Relaxed structures from a DFT study of MgCp2 adsorbed on amorphous Al2O3 with 7.2 OH per nm²

They can include metastable forms and reference structures, such as a clean host or a free molecule. Learned potentials proposed many of the starting structures, and made any amorphous part.

A slab (Al36C10H24MgO61), relaxed in r2SCAN+rVV10 with the first 52 atoms held:
132
Lattice="10.3634 0 0 -0.0736 10.699 0 0 0 33" pbc="T T F"
H 0.559 4.656 5
H 9.607 0.713 5.199
H 5.632 10.403 5.731
O 0.467 5.129 5.829
O 9.748 10.666 5.761
H 9.216 6.821 6.071
O 5.081 10.394 6.52
H 5.85 3.325 6.611
H 1.074 0.032 6.696
O 8.667 6.339 6.703
O 9.895 2.857 6.856
O 7.309 9.059 6.923
O 7.394 1.112 7.008
O 5.21 2.731 7.013
O 2.407 3.369 7.13
Al 9.449 4.684 7.081
Al 1.776 5.05 7.104
O 2.843 6.349 7.106
Al 8.641 10.293 7.097
O 1.708 0.529 7.281
Al 1.059 2.227 7.485
Al 5.694 1.061 7.626
O 7.882 4.029 7.639
O 9.609 8.793 7.656
Al 5.698 9.097 7.78
Al 8.473 2.212 7.85
Al 8.071 7.673 7.858
O 3.776 9.044 8.201
Al 3.864 3.176 8.336
O 0.419 4.942 8.326
O 9.387 0.712 8.424
Al 3.141 7.388 8.432
O 4.031 1.361 8.509
O 6.329 7.542 8.528
Al 2.936 10.63 8.5
O 5.972 10.427 8.972
Al 6.879 4.149 9.114
O 0.801 2.328 9.245
O 5.134 4.168 9.174
Al 10.305 8.272 9.16
O 1.593 7.613 9.329
O 9.011 7.104 9.36
O 7.605 2.534 9.503
O 2.728 4.054 9.619
Al 0.226 0.58 9.739
O 4.096 6.629 9.674
Al 0.954 4.024 9.782
O 1.936 10.629 9.955
O 7.274 5.504 10.122
Al 5.875 6.843 10.183
O 9.971 9.604 10.252
Al 4.009 4.947 10.604
Al 8.896 5.939 10.688
Al 5.909 10.131 10.651
O 10.02 4.518 10.927
Al 8.046 1.826 11.08
Al 2.004 7.26 11.074
O 9.751 1.308 11.221
O 6.382 8.451 11.213
O 4.405 10.542 11.502
O 6.892 0.602 11.573
O 2.44 5.633 11.575
O 5.231 5.968 11.611
O 0.285 7.407 11.648
O 4.549 3.542 11.738
Al 2.569 10.385 11.682
Al 10.112 9.105 11.898
O 2.748 8.533 12.042
O 7.753 3.144 12.247
O 2.308 1.418 12.321
O 8.62 5.96 12.463
O 0.895 10.208 12.528
Al 0.425 1.187 12.706
Al 9.415 4.321 12.749
Al 3.506 2.584 12.807
Al 6.04 3.34 12.768
Al 7.071 8.449 12.905
O 8.827 8.613 12.973
Al 5.355 0.223 13.058
O 0.181 2.911 13.301
Al 2.219 5.344 13.328
Al 5.138 6.128 13.313
Al 9.899 6.988 13.377
O 5.099 1.913 13.49
H 1.127 3.269 13.579
O 0.473 5.438 13.647
O 2.561 3.706 13.721
O 3.485 6.565 13.825
O 6.652 9.987 13.778
O 5.982 4.675 13.907
O 6.477 7.126 13.877
Al 2.835 8.319 13.917
O 3.902 9.979 13.898
O 9.495 0.851 14.005
O 0.963 7.989 14.125
O 8.626 4.179 14.466
Al 7.413 5.604 14.677
Al 8.103 10.564 14.672
Al 9.18 2.473 14.811
H 3.874 10.036 14.872
O 8.97 6.695 14.987
H 0.769 8.39 14.983
O 7.699 1.505 15.402
H 8.778 7.551 15.441
O 2.985 8.646 15.658
Mg 10.199 5.064 15.788
H 2.679 6.018 15.793
O 8.604 9.338 15.787
H 6.984 1.782 15.977
O 10.168 3.057 16.116
H 2.827 7.989 16.337
H 6.054 4.608 16.489
H 5.326 7.181 16.518
H 8.066 9.092 16.549
H 3.257 3.552 16.589
C 6.748 5.434 16.638
C 2.148 5.468 16.554
H 0.504 2.745 16.701
C 6.234 6.757 16.93
C 2.522 4.203 17.044
C 1.135 5.994 17.425
H 0.757 7.011 17.428
C 7.926 5.28 17.482
H 8.483 4.361 17.623
C 7.103 7.383 17.797
C 8.147 6.471 18.14
C 1.764 3.936 18.197
H 6.98 8.379 18.206
C 0.908 5.024 18.431
H 1.824 3.043 18.807
H 8.969 6.688 18.807
H 0.207 5.111 19.248

A slab (Al36C10H24MgO61), relaxed in r2SCAN+rVV10 with the first 52 atoms held:
132
Lattice="10.3634 0 0 -0.0736 10.699 0 0 0 33" pbc="T T F"
H 0.559 4.656 5
H 9.607 0.713 5.199
H 5.632 10.403 5.731
O 0.467 5.129 5.829
O 9.748 10.666 5.761
H 9.216 6.821 6.071
O 5.081 10.394 6.52
H 5.85 3.325 6.611
H 1.074 0.032 6.696
O 8.667 6.339 6.703
O 9.895 2.857 6.856
O 7.309 9.059 6.923
O 7.394 1.112 7.008
O 5.21 2.731 7.013
O 2.407 3.369 7.13
Al 9.449 4.684 7.081
Al 1.776 5.05 7.104
O 2.843 6.349 7.106
Al 8.641 10.293 7.097
O 1.708 0.529 7.281
Al 1.059 2.227 7.485
Al 5.694 1.061 7.626
O 7.882 4.029 7.639
O 9.609 8.793 7.656
Al 5.698 9.097 7.78
Al 8.473 2.212 7.85
Al 8.071 7.673 7.858
O 3.776 9.044 8.201
Al 3.864 3.176 8.336
O 0.419 4.942 8.326
O 9.387 0.712 8.424
Al 3.141 7.388 8.432
O 4.031 1.361 8.509
O 6.329 7.542 8.528
Al 2.936 10.63 8.5
O 5.972 10.427 8.972
Al 6.879 4.149 9.114
O 0.801 2.328 9.245
O 5.134 4.168 9.174
Al 10.305 8.272 9.16
O 1.593 7.613 9.329
O 9.011 7.104 9.36
O 7.605 2.534 9.503
O 2.728 4.054 9.619
Al 0.226 0.58 9.739
O 4.096 6.629 9.674
Al 0.954 4.024 9.782
O 1.936 10.629 9.955
O 7.274 5.504 10.122
Al 5.875 6.843 10.183
O 9.971 9.604 10.252
Al 4.009 4.947 10.604
Al 8.896 5.939 10.689
Al 5.909 10.132 10.651
O 10.02 4.518 10.928
Al 8.046 1.826 11.081
Al 2.004 7.26 11.074
O 9.751 1.308 11.221
O 6.382 8.451 11.213
O 4.405 10.543 11.502
O 6.892 0.602 11.573
O 2.44 5.634 11.575
O 5.231 5.968 11.611
O 0.285 7.407 11.648
O 4.549 3.543 11.738
Al 2.569 10.385 11.682
Al 10.112 9.106 11.898
O 2.748 8.533 12.042
O 7.753 3.144 12.248
O 2.308 1.418 12.321
O 8.62 5.96 12.464
O 0.895 10.209 12.528
Al 0.425 1.188 12.706
Al 3.506 2.584 12.807
Al 6.04 3.34 12.768
Al 9.415 4.321 12.75
Al 7.072 8.45 12.905
O 8.827 8.613 12.973
Al 5.355 0.223 13.058
O 0.181 2.912 13.302
Al 2.219 5.344 13.329
Al 5.138 6.129 13.313
Al 9.899 6.988 13.378
O 5.099 1.913 13.49
H 1.128 3.269 13.579
O 0.473 5.438 13.647
O 2.561 3.706 13.721
O 3.485 6.566 13.826
O 6.653 9.988 13.778
O 5.983 4.676 13.907
O 6.477 7.126 13.877
Al 2.834 8.32 13.917
O 3.903 9.979 13.898
O 9.494 0.852 14.005
O 0.963 7.989 14.125
O 8.626 4.18 14.467
Al 7.413 5.605 14.678
Al 8.103 10.565 14.673
Al 9.181 2.474 14.812
H 3.874 10.037 14.872
O 8.971 6.696 14.988
H 0.769 8.39 14.983
O 7.7 1.505 15.404
H 8.778 7.552 15.441
O 2.984 8.649 15.658
Mg 10.198 5.065 15.79
H 2.669 6.032 15.794
O 8.605 9.338 15.786
H 6.984 1.783 15.978
O 10.169 3.057 16.117
H 2.828 7.993 16.339
H 6.043 4.626 16.49
H 5.342 7.206 16.525
H 3.262 3.565 16.576
C 6.747 5.445 16.638
C 2.143 5.475 16.553
H 8.071 9.094 16.551
H 0.505 2.745 16.701
C 6.244 6.772 16.936
C 2.526 4.21 17.037
C 1.131 5.992 17.431
H 0.748 7.007 17.439
C 7.922 5.277 17.483
H 8.472 4.351 17.62
C 7.117 7.384 17.808
C 8.152 6.461 18.148
C 1.773 3.934 18.192
H 7.007 8.38 18.223
C 0.913 5.018 18.433
H 1.841 3.039 18.797
H 8.974 6.667 18.818
H 0.214 5.096 19.253

A slab (Al36C10H24MgO61), relaxed in r2SCAN+rVV10 with the first 52 atoms held:
132
Lattice="10.3634 0 0 -0.0736 10.699 0 0 0 33" pbc="T T F"
H 0.559 4.656 5
H 9.607 0.713 5.199
H 5.632 10.403 5.731
O 0.467 5.129 5.829
O 9.748 10.666 5.761
H 9.216 6.821 6.071
O 5.081 10.394 6.52
H 5.85 3.325 6.611
H 1.074 0.032 6.696
O 8.667 6.339 6.703
O 9.895 2.857 6.856
O 7.309 9.059 6.923
O 7.394 1.112 7.008
O 5.21 2.731 7.013
O 2.407 3.369 7.13
Al 9.449 4.684 7.081
Al 1.776 5.05 7.104
O 2.843 6.349 7.106
Al 8.641 10.293 7.097
O 1.708 0.529 7.281
Al 1.059 2.227 7.485
Al 5.694 1.061 7.626
O 7.882 4.029 7.639
O 9.609 8.793 7.656
Al 5.698 9.097 7.78
Al 8.473 2.212 7.85
Al 8.071 7.673 7.858
O 3.776 9.044 8.201
Al 3.864 3.176 8.336
O 0.419 4.942 8.326
O 9.387 0.712 8.424
Al 3.141 7.388 8.432
O 4.031 1.361 8.509
O 6.329 7.542 8.528
Al 2.936 10.63 8.5
O 5.972 10.427 8.972
Al 6.879 4.149 9.114
O 0.801 2.328 9.245
O 5.134 4.168 9.174
Al 10.305 8.272 9.16
O 1.593 7.613 9.329
O 9.011 7.104 9.36
O 7.605 2.534 9.503
O 2.728 4.054 9.619
Al 0.226 0.58 9.739
O 4.096 6.629 9.674
Al 0.954 4.024 9.782
O 1.936 10.629 9.955
O 7.274 5.504 10.122
Al 5.875 6.843 10.183
O 9.971 9.604 10.252
Al 4.009 4.947 10.604
Al 5.892 10.116 10.639
Al 8.888 5.93 10.7
O 10.054 4.548 10.95
Al 8.015 1.817 11.09
Al 1.992 7.268 11.083
O 9.741 1.317 11.217
O 6.378 8.449 11.194
O 4.389 10.529 11.49
O 6.885 0.553 11.578
O 2.474 5.648 11.566
O 5.237 5.971 11.617
O 0.282 7.44 11.682
Al 2.553 10.399 11.693
O 4.517 3.57 11.769
Al 10.087 9.135 11.896
O 2.744 8.535 12.058
O 7.634 3.121 12.184
O 2.305 1.427 12.323
O 8.617 5.931 12.508
O 0.88 10.218 12.546
Al 0.392 1.2 12.723
Al 3.489 2.593 12.826
Al 6.014 3.332 12.788
Al 9.674 4.364 12.811
Al 7.068 8.51 12.879
Al 5.344 0.24 13.024
O 8.818 8.624 12.963
O 0.3 2.915 13.329
Al 2.268 5.355 13.314
Al 5.139 6.135 13.323
O 5.063 1.908 13.493
O 0.548 5.511 13.533
Al 9.979 7.051 13.463
H 1.239 3.249 13.657
O 2.621 3.738 13.795
O 6.493 7.146 13.806
O 6.6 9.995 13.789
O 9.399 0.922 13.946
O 6.056 4.715 13.916
O 3.502 6.566 13.856
Al 2.863 8.336 13.909
O 3.822 10.008 13.891
Al 7.651 5.635 14.096
O 1.031 8.02 14.237
O 8.663 4.145 14.349
Al 8.02 10.672 14.67
H 3.792 10.276 14.825
Al 9.168 2.52 14.876
O 8.862 6.756 14.932
H 0.947 7.946 15.208
H 8.564 7.603 15.326
O 7.589 1.59 15.353
H 2.883 1.369 15.682
O 3.166 8.409 15.707
O 8.415 9.427 15.808
H 6.956 1.806 16.041
H 3.044 7.51 16.072
H 5.344 0.297 16.171
O 10.182 2.464 16.259
H 1.105 5.614 16.331
H 9.074 9.614 16.479
C 3.251 0.968 16.618
H 0.165 3.259 16.664
C 4.546 0.453 16.886
C 1.381 6.34 17.086
H 9.948 7.642 17.16
Mg 2.892 9.391 17.375
C 0.594 7.437 17.488
C 2.52 0.964 17.832
H 3.381 5.636 17.757
C 2.579 6.358 17.827
H 1.505 1.318 17.942
C 4.613 0.124 18.263
C 1.294 8.137 18.499
C 2.538 7.463 18.708
C 3.365 0.456 18.848
H 5.398 10.415 18.776
H 0.889 8.923 19.125
H 3.243 7.669 19.504
H 3.107 0.342 19.891

A slab (Al36C10H24MgO61), relaxed in r2SCAN+rVV10 with the first 52 atoms held:
132
Lattice="10.3634 0 0 -0.0736 10.699 0 0 0 33" pbc="T T F"
H 0.559 4.656 5
H 9.607 0.713 5.199
H 5.632 10.403 5.731
O 0.467 5.129 5.829
O 9.748 10.666 5.761
H 9.216 6.821 6.071
O 5.081 10.394 6.52
H 5.85 3.325 6.611
H 1.074 0.032 6.696
O 8.667 6.339 6.703
O 9.895 2.857 6.856
O 7.309 9.059 6.923
O 7.394 1.112 7.008
O 5.21 2.731 7.013
O 2.407 3.369 7.13
Al 9.449 4.684 7.081
Al 1.776 5.05 7.104
O 2.843 6.349 7.106
Al 8.641 10.293 7.097
O 1.708 0.529 7.281
Al 1.059 2.227 7.485
Al 5.694 1.061 7.626
O 7.882 4.029 7.639
O 9.609 8.793 7.656
Al 5.698 9.097 7.78
Al 8.473 2.212 7.85
Al 8.071 7.673 7.858
O 3.776 9.044 8.201
Al 3.864 3.176 8.336
O 0.419 4.942 8.326
O 9.387 0.712 8.424
Al 3.141 7.388 8.432
O 4.031 1.361 8.509
O 6.329 7.542 8.528
Al 2.936 10.63 8.5
O 5.972 10.427 8.972
Al 6.879 4.149 9.114
O 0.801 2.328 9.245
O 5.134 4.168 9.174
Al 10.305 8.272 9.16
O 1.593 7.613 9.329
O 9.011 7.104 9.36
O 7.605 2.534 9.503
O 2.728 4.054 9.619
Al 0.226 0.58 9.739
O 4.096 6.629 9.674
Al 0.954 4.024 9.782
O 1.936 10.629 9.955
O 7.274 5.504 10.122
Al 5.875 6.843 10.183
O 9.971 9.604 10.252
Al 4.009 4.947 10.604
Al 5.891 10.12 10.642
Al 8.895 5.934 10.701
O 10.051 4.544 10.95
Al 8.02 1.814 11.084
Al 1.983 7.265 11.084
O 9.745 1.325 11.214
O 6.373 8.445 11.192
O 4.39 10.525 11.498
O 6.896 0.552 11.571
O 2.477 5.649 11.572
O 5.233 5.971 11.623
O 4.518 3.566 11.748
O 0.254 7.406 11.653
Al 2.553 10.391 11.691
Al 10.094 9.112 11.898
O 2.72 8.532 12.069
O 7.649 3.131 12.172
O 2.314 1.418 12.334
O 8.604 5.911 12.515
O 0.872 10.22 12.538
Al 0.394 1.199 12.717
Al 3.5 2.589 12.815
Al 6.017 3.337 12.753
Al 9.655 4.339 12.804
Al 7.059 8.498 12.874
Al 5.343 0.225 13.046
O 8.81 8.605 12.962
O 0.31 2.913 13.314
Al 2.265 5.353 13.314
Al 5.117 6.144 13.327
O 5.086 1.913 13.462
O 0.54 5.495 13.534
Al 9.945 7.02 13.458
H 1.232 3.244 13.645
O 2.654 3.744 13.799
O 6.484 7.137 13.81
O 6.624 9.987 13.782
O 9.402 0.923 13.945
O 6.034 4.706 13.911
O 3.481 6.579 13.887
O 3.892 9.984 13.907
Al 2.823 8.348 13.951
Al 7.632 5.616 14.096
O 0.953 8.03 14.167
O 8.641 4.114 14.353
Al 8.047 10.632 14.662
Al 9.134 2.492 14.898
O 8.847 6.715 14.945
H 3.873 10.098 14.876
H 0.753 8.453 15.012
O 7.615 1.511 15.419
H 8.577 7.565 15.353
H 3.035 1.511 15.54
H 5.205 3.104 15.724
O 2.944 8.691 15.689
O 8.538 9.373 15.757
H 6.874 1.722 16
H 1.167 5.328 16.095
O 10.182 2.507 16.264
C 3.619 1.7 16.43
H 2.738 8.033 16.354
C 4.775 2.523 16.528
H 0.204 3.344 16.523
H 3.692 6.191 16.488
H 8.83 9.611 16.638
C 1.712 5.314 17.032
C 3.03 5.8 17.247
C 3.32 1.207 17.724
Mg 3.061 3.522 17.713
C 5.189 2.527 17.886
H 2.51 0.535 17.965
H 6.026 3.078 18.293
C 1.211 4.85 18.277
H 0.226 4.446 18.458
C 4.29 1.718 18.622
C 3.334 5.647 18.623
H 4.263 5.924 19.099
C 2.217 5.054 19.258
H 4.346 1.508 19.68
H 2.133 4.817 20.308
